Relaxed surfaces of ZnBiF7 (Imma)

Miller indices refer to the conventional cell with roughly a = 7.3 Å, b = 11.6 Å, c = 6.8 Å. A slab's termination, or an adsorbate's site, needn't be the most stable one. Unless it was free, the lattice is the bulk crystal's, which may come from another functional.

A (010) slab (6 Bi, 42 F and 6 Zn atoms), relaxed in r2SCAN+rVV10:
54
Lattice="7.2824 0 0 0 6.6333 0 0 0 31.8275" pbc="T T F"
F 3.576 2.254 7.062
Zn 3.585 3.156 8.558
F 2.136 0.035 8.731
F 5.031 0.066 8.736
F 1.458 3.229 8.775
F 5.709 3.204 8.777
F 3.599 4.557 9.891
F 7.208 5.301 9.958
Bi 7.225 3.344 10.124
Bi 3.582 6.611 10.05
F 3.569 1.992 10.284
F 7.238 1.399 10.386
F 2.22 6.422 11.538
F 4.941 6.431 11.543
F 1.362 3.53 11.591
F 5.809 3.517 11.597
F 3.583 4.463 13.016
Zn 1.758 4.982 13.016
Zn 5.408 4.981 13.012
F 7.224 5.526 13.015
F 1.367 3.549 14.483
F 5.798 3.55 14.484
F 2.159 6.418 14.477
F 5.009 6.417 14.477
F 7.225 1.378 15.602
F 3.583 1.94 15.619
Bi 3.584 0 15.914
Bi 7.224 3.317 15.914
F 3.583 4.693 16.209
F 7.225 5.255 16.225
F 1.367 3.084 17.344
F 5.798 3.083 17.344
F 2.159 0.215 17.35
F 5.009 0.216 17.35
F 7.224 1.107 18.812
Zn 1.758 1.652 18.811
Zn 5.408 1.653 18.815
F 3.583 2.17 18.811
F 1.362 3.103 20.237
F 5.809 3.116 20.23
F 2.22 0.211 20.29
F 4.941 0.203 20.285
F 7.238 5.234 21.441
F 3.569 4.641 21.544
Bi 7.225 3.289 21.704
Bi 3.582 0.022 21.777
F 7.208 1.332 21.869
F 3.599 2.076 21.936
F 1.458 3.405 23.053
F 5.709 3.429 23.051
F 2.136 6.599 23.096
F 5.031 6.567 23.091
Zn 3.585 3.477 23.269
F 3.576 4.379 24.765

A (010) slab (8 Bi, 56 F and 8 Zn atoms), relaxed in r2SCAN+rVV10 with the first 24 atoms held:
72
Lattice="7.2824 0 0 0 6.6333 0 0 0 37.6167" pbc="T T F"
F 0 1.376 15.62
F 3.641 1.941 15.62
Bi 3.641 0 15.914
Bi 0 3.317 15.914
F 3.641 4.692 16.208
F 0 5.258 16.208
F 2.215 0.217 17.348
F 5.067 0.217 17.348
F 1.426 3.1 17.348
F 5.857 3.1 17.348
F 0 1.139 18.808
Zn 1.821 1.658 18.808
Zn 5.462 1.658 18.808
F 3.641 2.178 18.808
F 2.215 0.217 20.268
F 5.067 0.217 20.268
F 1.426 3.1 20.268
F 5.857 3.1 20.268
F 3.641 4.692 21.409
F 0 5.258 21.409
Bi 3.641 0 21.703
Bi 0 3.317 21.703
F 0 1.376 21.997
F 3.641 1.941 21.997
F 3.638 2.25 7.063
Zn 3.64 3.149 8.56
F 2.193 0.042 8.732
F 5.089 0.046 8.735
F 1.515 3.208 8.78
F 5.767 3.206 8.778
F 3.646 4.551 9.891
F 7.28 5.294 9.961
Bi 3.639 6.605 10.049
Bi 7.281 3.336 10.128
F 3.637 1.986 10.283
F 0 1.392 10.392
F 2.278 6.419 11.538
F 4.999 6.422 11.541
F 1.416 3.519 11.597
F 5.863 3.517 11.598
F 3.641 4.458 13.018
Zn 1.816 4.976 13.018
Zn 5.466 4.976 13.015
F 0 5.521 13.018
F 1.426 3.539 14.482
F 5.856 3.54 14.482
F 2.218 6.417 14.475
F 5.066 6.415 14.476
F 1.425 3.535 23.14
F 5.859 3.533 23.141
F 2.215 6.41 23.134
F 5.067 6.411 23.135
F 3.641 4.429 24.599
Zn 1.825 4.974 24.601
Zn 5.457 4.974 24.599
F 0 5.492 24.599
F 2.221 6.433 26.019
F 5.057 6.431 26.019
F 1.358 3.528 26.076
F 5.919 3.531 26.079
F 3.641 1.925 27.225
F 7.278 1.33 27.333
Bi 3.639 6.614 27.489
Bi 7.281 3.345 27.567
F 3.638 4.656 27.656
F 0.005 5.399 27.726
F 2.125 0.111 28.839
F 5.156 0.108 28.836
F 1.448 3.271 28.882
F 5.834 3.275 28.885
Zn 7.281 0.167 29.057
F 7.28 1.067 30.554
